Relaxed structures: I41md TaP(001) on Pm-3n V3Sn(100)

9 cells of TaP(001) on 4 of V3Sn(100), with [100] along [010]; the film is strained by −1.0% and −1.0% in the plane and +1.1% along its normal. The learned potential PET-MAD placed the film on the substrate, for up to three pairs of terminations. DFT then relaxed up to 6 Å on each side of the interface, with the rest of the substrate held and the rest of the film rigid, and the same atoms of each slab alone.

The interface (45 P, 20 Sn, 45 Ta and 60 V atoms), relaxed in r2SCAN+rVV10:
170
Lattice="9.8552 0 0 0 9.8552 0 0 0 38.4" pbc="T T F"
Sn 2.459 2.446 6.693
Sn 7.386 2.446 6.693
Sn 2.459 7.374 6.693
Sn 7.386 7.374 6.693
V 0.949 4.91 6.907
V 3.971 4.912 6.907
V 5.876 4.91 6.907
V 8.898 4.912 6.907
V 0.949 9.838 6.907
V 3.971 9.839 6.907
V 5.876 9.838 6.907
V 8.898 9.839 6.907
V 4.924 2.452 8.024
V 9.852 2.452 8.024
V 4.924 7.38 8.024
V 9.852 7.38 8.024
V 2.459 1.254 9.267
V 7.386 1.254 9.267
V 2.459 3.655 9.258
V 7.387 3.655 9.258
V 2.459 6.181 9.267
V 7.386 6.181 9.267
V 2.459 8.583 9.258
V 7.387 8.583 9.258
Sn 4.925 4.913 9.393
Sn 9.852 4.913 9.393
Sn 4.925 9.841 9.393
Sn 9.852 9.841 9.393
V -0.001 2.45 10.503
V 4.927 2.45 10.503
V -0.001 7.378 10.503
V 4.927 7.378 10.503
V 1.232 0 11.766
V 3.696 0 11.766
V 6.16 0 11.766
V 8.623 0 11.766
Sn 2.464 2.464 11.766
Sn 7.391 2.464 11.766
V 1.232 4.928 11.766
V 3.696 4.928 11.766
V 6.16 4.928 11.766
V 8.623 4.928 11.766
Sn 2.464 7.391 11.766
Sn 7.391 7.391 11.766
V 0.022 2.505 13.047
V 4.91 2.494 13.027
V 0.021 7.341 13.046
V 4.91 7.352 13.027
V 2.437 3.711 14.083
V 2.438 6.137 14.08
Sn 4.932 9.851 14.121
Sn 9.821 9.851 14.129
V 2.45 1.252 14.19
V 2.45 8.595 14.193
V 7.377 1.286 14.341
Sn 4.894 4.923 14.298
V 7.377 8.562 14.343
V 7.374 3.639 14.376
Sn 9.842 4.923 14.375
V 7.374 6.208 14.371
V 5.002 2.44 15.478
V 9.808 2.425 15.51
V 5.002 7.406 15.479
V 9.808 7.422 15.51
V 1.324 9.851 16.396
V 3.638 9.851 16.43
Sn 2.49 2.74 16.546
Sn 2.49 7.104 16.546
V 6.111 9.851 16.509
V 8.689 9.851 16.568
V 6.189 4.923 16.694
V 8.524 4.923 16.879
Sn 7.4 2.367 17.014
Sn 7.4 7.479 17.014
V 0.893 4.922 17.448
V 4.074 4.923 17.457
V 0.391 1.651 17.828
V 4.621 1.68 17.816
V 0.392 8.195 17.828
V 4.62 8.165 17.815
Ta 2.518 9.851 19.192
Ta 2.519 3.274 19.341
Ta 2.519 6.571 19.341
Ta 5.846 3.344 19.362
Ta 9.062 3.323 19.386
Ta 5.846 6.502 19.362
Ta 9.062 6.523 19.386
Ta 5.916 9.85 19.407
Ta 8.999 9.85 19.464
P 0.892 1.637 20.28
P 4.163 1.635 20.265
P 0.893 4.923 20.259
P 4.146 4.923 20.251
P 0.892 8.209 20.28
P 4.163 8.211 20.265
P 7.444 1.68 20.37
P 7.457 4.923 20.368
P 7.444 8.165 20.37
Ta 0.887 3.284 22.182
Ta 4.155 3.282 22.174
Ta 7.447 3.285 22.25
Ta 0.887 6.562 22.181
Ta 4.155 6.563 22.173
Ta 7.447 6.561 22.25
Ta 0.864 9.85 22.17
Ta 4.181 9.851 22.16
Ta 7.446 9.85 22.266
P 2.523 1.633 23.146
P 2.523 8.213 23.146
P 5.788 1.643 23.175
P 9.106 1.642 23.176
P 2.522 4.923 23.156
P 5.784 4.923 23.171
P 9.11 4.923 23.173
P 5.788 8.203 23.175
P 9.106 8.203 23.176
Ta 0.878 1.637 25.068
Ta 4.163 1.637 25.068
Ta 7.448 1.637 25.068
Ta 0.878 4.923 25.068
Ta 4.163 4.923 25.068
Ta 7.448 4.923 25.068
Ta 0.878 8.208 25.068
Ta 4.163 8.208 25.068
Ta 7.448 8.208 25.068
P 2.522 3.281 26.034
P 5.807 3.281 26.034
P 9.092 3.281 26.034
P 2.522 6.566 26.034
P 5.807 6.566 26.034
P 9.092 6.566 26.034
P 2.522 9.851 26.034
P 5.807 9.851 26.034
P 9.092 9.851 26.034
Ta 2.526 1.637 27.915
Ta 5.812 1.637 27.915
Ta 9.097 1.637 27.915
Ta 2.526 4.922 27.915
Ta 5.812 4.922 27.915
Ta 9.097 4.922 27.915
Ta 2.526 8.207 27.915
Ta 5.812 8.207 27.915
Ta 9.097 8.207 27.915
P 0.884 3.279 28.899
P 4.169 3.279 28.899
P 7.454 3.279 28.899
P 0.884 6.564 28.899
P 4.169 6.564 28.899
P 7.454 6.564 28.899
P 0.884 9.849 28.899
P 4.169 9.849 28.899
P 7.454 9.849 28.899
Ta 2.529 3.271 30.84
Ta 5.814 3.271 30.84
Ta 9.099 3.271 30.84
Ta 2.529 6.556 30.84
Ta 5.814 6.556 30.84
Ta 9.099 6.556 30.84
Ta 2.529 9.841 30.84
Ta 5.814 9.841 30.84
Ta 9.099 9.841 30.84
P 0.884 1.631 31.78
P 4.169 1.631 31.78
P 7.454 1.631 31.78
P 0.884 4.916 31.78
P 4.169 4.916 31.78
P 7.454 4.916 31.78
P 0.884 8.201 31.78
P 4.169 8.201 31.78
P 7.454 8.201 31.78

The strained slab of I41md TaP(001) alone (45 P and 45 Ta atoms), relaxed in r2SCAN+rVV10:
90
Lattice="9.8552 0 0 0 9.8552 0 0 0 25.6" pbc="T T F"
Ta 2.5 3.277 6.569
Ta 5.786 3.277 6.57
Ta 9.072 3.277 6.569
Ta 2.5 6.562 6.569
Ta 5.786 6.562 6.57
Ta 9.072 6.562 6.569
Ta 2.5 9.848 6.569
Ta 5.786 9.848 6.57
Ta 9.072 9.848 6.569
P 0.858 1.635 7.422
P 4.143 1.635 7.421
P 7.429 1.635 7.421
P 0.858 4.92 7.422
P 4.143 4.92 7.421
P 7.429 4.92 7.421
P 0.858 8.205 7.422
P 4.143 8.205 7.421
P 7.429 8.205 7.421
Ta 0.858 3.277 9.328
Ta 4.143 3.277 9.327
Ta 7.429 3.277 9.327
Ta 0.858 6.562 9.328
Ta 4.143 6.562 9.327
Ta 7.429 6.562 9.327
Ta 0.858 9.847 9.328
Ta 4.143 9.847 9.327
Ta 7.429 9.847 9.327
P 2.501 1.635 10.303
P 5.786 1.635 10.302
P 9.071 1.635 10.303
P 2.501 4.92 10.303
P 5.786 4.92 10.302
P 9.071 4.92 10.303
P 2.501 8.205 10.303
P 5.786 8.205 10.302
P 9.071 8.205 10.303
Ta 0.859 1.635 12.198
Ta 4.144 1.635 12.198
Ta 7.429 1.635 12.198
Ta 0.859 4.92 12.198
Ta 4.144 4.92 12.198
Ta 7.429 4.92 12.198
Ta 0.859 8.205 12.198
Ta 4.144 8.205 12.198
Ta 7.429 8.205 12.198
P 2.502 3.278 13.163
P 5.787 3.278 13.163
P 9.072 3.278 13.163
P 2.502 6.563 13.163
P 5.787 6.563 13.163
P 9.072 6.563 13.163
P 2.502 9.848 13.163
P 5.787 9.848 13.163
P 9.072 9.848 13.163
Ta 2.507 1.634 15.045
Ta 5.792 1.634 15.045
Ta 9.077 1.634 15.045
Ta 2.507 4.919 15.045
Ta 5.792 4.919 15.045
Ta 9.077 4.919 15.045
Ta 2.507 8.204 15.045
Ta 5.792 8.204 15.045
Ta 9.077 8.204 15.045
P 0.865 3.276 16.028
P 4.15 3.276 16.028
P 7.435 3.276 16.028
P 0.865 6.561 16.028
P 4.15 6.561 16.028
P 7.435 6.561 16.028
P 0.865 9.846 16.028
P 4.15 9.846 16.028
P 7.435 9.846 16.028
Ta 2.51 3.268 17.97
Ta 5.795 3.268 17.97
Ta 9.08 3.268 17.97
Ta 2.51 6.553 17.97
Ta 5.795 6.553 17.97
Ta 9.08 6.553 17.97
Ta 2.51 9.838 17.97
Ta 5.795 9.838 17.97
Ta 9.08 9.838 17.97
P 0.865 1.628 18.909
P 4.15 1.628 18.909
P 7.435 1.628 18.909
P 0.865 4.913 18.909
P 4.15 4.913 18.909
P 7.435 4.913 18.909
P 0.865 8.198 18.909
P 4.15 8.198 18.909
P 7.435 8.198 18.909

The interface (45 P, 20 Sn, 45 Ta and 60 V atoms), relaxed in r2SCAN+rVV10:
170
Lattice="9.8552 0 0 0 9.8552 0 0 0 38.4" pbc="T T F"
V 4.902 2.463 6.508
V 9.83 2.463 6.508
V 4.902 7.391 6.508
V 9.83 7.391 6.508
Sn 0.005 4.926 7.434
Sn 4.933 4.926 7.434
Sn 0.005 9.854 7.434
Sn 4.933 9.854 7.434
V 2.467 1.407 7.583
V 7.395 1.407 7.583
V 2.467 3.518 7.574
V 7.395 3.518 7.574
V 2.467 6.334 7.583
V 7.395 6.334 7.583
V 2.467 8.445 7.574
V 7.395 8.445 7.574
V 0.009 2.462 8.698
V 4.937 2.462 8.698
V 0.009 7.39 8.698
V 4.937 7.39 8.698
V 1.228 0.002 10.018
V 3.714 0.003 10.013
V 6.156 0.002 10.018
V 8.641 0.003 10.013
V 1.228 4.93 10.018
V 3.714 4.931 10.013
V 6.156 4.93 10.018
V 8.641 4.931 10.013
Sn 2.473 2.466 10.063
Sn 7.401 2.466 10.063
Sn 2.473 7.393 10.063
Sn 7.401 7.393 10.063
V 0.009 2.465 11.261
V 4.936 2.465 11.261
V 0.009 7.392 11.261
V 4.936 7.392 11.261
Sn 0 0 12.474
Sn 4.928 0 12.474
V 2.464 1.232 12.474
V 7.391 1.232 12.474
V 2.464 3.696 12.474
V 7.391 3.696 12.474
Sn 0 4.928 12.474
Sn 4.928 4.928 12.474
V 2.464 6.16 12.474
V 7.391 6.16 12.474
V 2.464 8.623 12.474
V 7.391 8.623 12.474
V 0.003 2.474 13.711
V 4.93 2.472 13.75
V 0.004 7.374 13.714
V 4.931 7.379 13.747
V 1.268 4.924 14.833
V 8.591 4.923 14.835
Sn 2.479 2.5 14.918
Sn 7.38 2.499 14.917
Sn 2.482 7.344 14.924
Sn 7.38 7.344 14.922
V 1.283 9.845 14.895
V 8.576 9.845 14.897
V 3.73 4.921 14.96
V 6.13 4.921 14.959
V 3.727 9.848 14.984
V 6.133 9.848 14.982
V 0.002 2.407 16.226
V 0.003 7.408 16.221
V 4.93 2.369 16.308
V 4.932 7.438 16.314
Sn 0.003 4.91 17.095
V 2.401 1.168 17.183
V 7.46 1.168 17.183
V 2.406 8.65 17.212
V 7.455 8.649 17.21
Sn 0.003 9.828 17.262
Sn 4.93 4.905 17.4
V 2.309 3.477 17.578
V 7.55 3.479 17.573
V 2.32 6.317 17.57
V 7.539 6.316 17.566
Sn 4.931 9.827 17.565
Ta 0.004 8.095 19.449
Ta 0.004 1.642 19.468
Ta 3.301 1.578 19.593
Ta 6.562 1.578 19.592
Ta 3.309 8.149 19.601
Ta 6.555 8.148 19.6
Ta 0.004 4.862 19.716
Ta 3.317 4.869 19.733
Ta 6.547 4.868 19.732
P 1.649 3.197 20.497
P 8.215 3.197 20.497
P 1.642 6.535 20.496
P 8.221 6.535 20.496
P 1.609 9.789 20.48
P 8.254 9.789 20.48
P 4.932 3.179 20.556
P 4.932 6.547 20.566
P 4.932 9.794 20.575
Ta 0.004 3.221 22.433
Ta 3.279 3.213 22.444
Ta 6.585 3.213 22.444
Ta 0.004 6.502 22.433
Ta 3.277 6.51 22.446
Ta 6.586 6.51 22.447
Ta 0.004 9.789 22.413
Ta 3.27 9.788 22.436
Ta 6.593 9.788 22.436
P 1.636 1.577 23.395
P 4.932 1.569 23.402
P 8.227 1.577 23.396
P 1.643 4.86 23.398
P 4.932 4.861 23.405
P 8.221 4.86 23.398
P 1.635 8.145 23.396
P 8.228 8.145 23.396
P 4.932 8.153 23.403
Ta 1.647 3.218 25.298
Ta 4.932 3.218 25.298
Ta 8.217 3.218 25.298
Ta 1.647 6.503 25.298
Ta 4.932 6.503 25.298
Ta 8.217 6.503 25.298
Ta 1.647 9.788 25.298
Ta 4.932 9.788 25.298
Ta 8.217 9.788 25.298
P 0.005 1.577 26.263
P 3.29 1.577 26.263
P 6.575 1.577 26.263
P 0.005 4.862 26.263
P 3.29 4.862 26.263
P 6.575 4.862 26.263
P 0.005 8.147 26.263
P 3.29 8.147 26.263
P 6.575 8.147 26.263
Ta 1.646 1.582 28.145
Ta 4.931 1.582 28.145
Ta 8.216 1.582 28.145
Ta 1.646 4.867 28.145
Ta 4.931 4.867 28.145
Ta 8.216 4.867 28.145
Ta 1.646 8.152 28.145
Ta 4.931 8.152 28.145
Ta 8.216 8.152 28.145
P 0.003 3.224 29.128
P 3.288 3.224 29.128
P 6.574 3.224 29.128
P 0.003 6.509 29.128
P 3.288 6.509 29.128
P 6.574 6.509 29.128
P 0.003 9.794 29.128
P 3.288 9.794 29.128
P 6.574 9.794 29.128
Ta 3.28 1.585 31.07
Ta 6.565 1.585 31.07
Ta 9.851 1.585 31.07
Ta 3.28 4.87 31.07
Ta 6.565 4.87 31.07
Ta 9.851 4.87 31.07
Ta 3.28 8.155 31.07
Ta 6.565 8.155 31.07
Ta 9.851 8.155 31.07
P 1.64 3.224 32.009
P 4.925 3.224 32.009
P 8.21 3.224 32.009
P 1.64 6.509 32.009
P 4.925 6.509 32.009
P 8.21 6.509 32.009
P 1.64 9.794 32.009
P 4.925 9.794 32.009
P 8.21 9.794 32.009
